Relaxed structures from a DFT study of the etch step SF6(g) → F (on 1 Pd) + F (on 3 Pd) + SF4 (on 1 Pd), where the SF4 is held only through its F, with no bond from its S to the surface (SF6 breaking its S-F bond) on bare Pd(111)

They can include metastable forms and reference structures, such as a clean host or a free molecule. Learned potentials proposed many of the starting structures, and made any amorphous part.

A slab (F6Pd64S, net moment 25 μB), relaxed in r2SCAN+rVV10 with the first 32 atoms held:
71
Lattice="11.0037 0 0 -5.5019 9.5295 0 0 0 25" pbc="T T F"
Pd 0 1.589 6
Pd 2.751 1.589 6
Pd 5.503 1.589 6
Pd 8.254 1.589 6
Pd -1.375 3.971 6
Pd 1.375 3.971 6
Pd 4.127 3.971 6
Pd 6.878 3.971 6
Pd -2.751 6.354 6
Pd 0 6.354 6
Pd 2.751 6.354 6
Pd 5.503 6.354 6
Pd -4.127 8.736 6
Pd -1.376 8.736 6
Pd 1.375 8.736 6
Pd 4.127 8.736 6
Pd 1.375 0.794 8.246
Pd 4.127 0.794 8.246
Pd 6.878 0.794 8.246
Pd 9.629 0.794 8.246
Pd 0 3.177 8.246
Pd 2.751 3.177 8.246
Pd 5.503 3.177 8.246
Pd 8.254 3.177 8.246
Pd -1.375 5.559 8.246
Pd 1.375 5.559 8.246
Pd 4.127 5.559 8.246
Pd 6.878 5.559 8.246
Pd -2.751 7.942 8.246
Pd 0 7.942 8.246
Pd 2.751 7.942 8.246
Pd 5.503 7.942 8.246
Pd 0.002 -0.001 10.476
Pd 2.753 -0.001 10.475
Pd 5.505 0 10.474
Pd 8.256 -0.001 10.475
Pd -1.373 2.381 10.475
Pd 1.378 2.381 10.475
Pd 4.129 2.382 10.476
Pd 6.88 2.381 10.475
Pd -2.748 4.763 10.474
Pd 0.002 4.763 10.474
Pd 2.753 4.764 10.476
Pd 5.504 4.764 10.476
Pd -4.124 7.146 10.474
Pd -1.373 7.146 10.471
Pd 1.378 7.146 10.474
Pd 4.129 7.146 10.475
Pd 0.003 1.587 12.731
Pd 2.754 1.588 12.731
Pd 5.506 1.588 12.73
Pd 8.257 1.587 12.73
Pd -1.372 3.968 12.729
Pd 1.379 3.968 12.731
Pd 4.13 3.969 12.731
Pd 6.88 3.968 12.73
Pd -2.75 6.35 12.723
Pd 0.006 6.35 12.722
Pd 2.756 6.351 12.73
Pd 5.504 6.351 12.73
Pd -4.124 8.735 12.73
Pd -1.372 8.737 12.723
Pd 1.381 8.735 12.729
Pd 4.13 8.734 12.731
F -0.265 6.394 15.691
F -2.488 6.584 15.726
F -1.213 8.414 15.707
S -1.308 7.13 16.622
F -1.403 5.849 17.526
F -0.129 7.676 17.507
F -2.349 7.865 17.543

A slab (F6Pd64S, net moment 25 μB), relaxed in r2SCAN+rVV10 with the first 32 atoms held:
71
Lattice="11.0037 0 0 -5.5019 9.5295 0 0 0 25" pbc="T T F"
Pd 0 1.589 6
Pd 2.751 1.589 6
Pd 5.503 1.589 6
Pd 8.254 1.589 6
Pd -1.375 3.971 6
Pd 1.375 3.971 6
Pd 4.127 3.971 6
Pd 6.878 3.971 6
Pd -2.751 6.354 6
Pd 0 6.354 6
Pd 2.751 6.354 6
Pd 5.503 6.354 6
Pd -4.127 8.736 6
Pd -1.376 8.736 6
Pd 1.375 8.736 6
Pd 4.127 8.736 6
Pd 1.375 0.794 8.246
Pd 4.127 0.794 8.246
Pd 6.878 0.794 8.246
Pd 9.629 0.794 8.246
Pd 0 3.177 8.246
Pd 2.751 3.177 8.246
Pd 5.503 3.177 8.246
Pd 8.254 3.177 8.246
Pd -1.375 5.559 8.246
Pd 1.375 5.559 8.246
Pd 4.127 5.559 8.246
Pd 6.878 5.559 8.246
Pd -2.751 7.942 8.246
Pd 0 7.942 8.246
Pd 2.751 7.942 8.246
Pd 5.503 7.942 8.246
Pd 0.003 -0.001 10.476
Pd 2.753 0 10.476
Pd 5.504 0 10.476
Pd 8.256 0 10.476
Pd -1.373 2.381 10.475
Pd 1.378 2.381 10.475
Pd 4.129 2.382 10.476
Pd 6.88 2.382 10.476
Pd -2.748 4.764 10.475
Pd 0.002 4.763 10.472
Pd 2.753 4.764 10.475
Pd 5.504 4.764 10.475
Pd -4.124 7.147 10.475
Pd -1.373 7.147 10.473
Pd 1.379 7.148 10.472
Pd 4.129 7.147 10.474
Pd 0.004 1.587 12.731
Pd 2.755 1.588 12.731
Pd 5.506 1.588 12.73
Pd 8.257 1.587 12.732
Pd -1.372 3.968 12.728
Pd 1.38 3.968 12.728
Pd 4.13 3.97 12.73
Pd 6.881 3.97 12.73
Pd -2.75 6.354 12.727
Pd 0.004 6.355 12.717
Pd 2.757 6.353 12.728
Pd 5.505 6.353 12.73
Pd -4.123 8.735 12.731
Pd -1.372 8.737 12.731
Pd 1.38 8.736 12.73
Pd 4.13 8.735 12.731
F 0.73 5.89 15.544
F -1.497 5.768 15.672
F -0.423 7.516 16.538
S -0.329 5.955 16.719
F -0.233 4.394 16.884
F 0.838 6.142 17.756
F -1.382 6.021 17.884
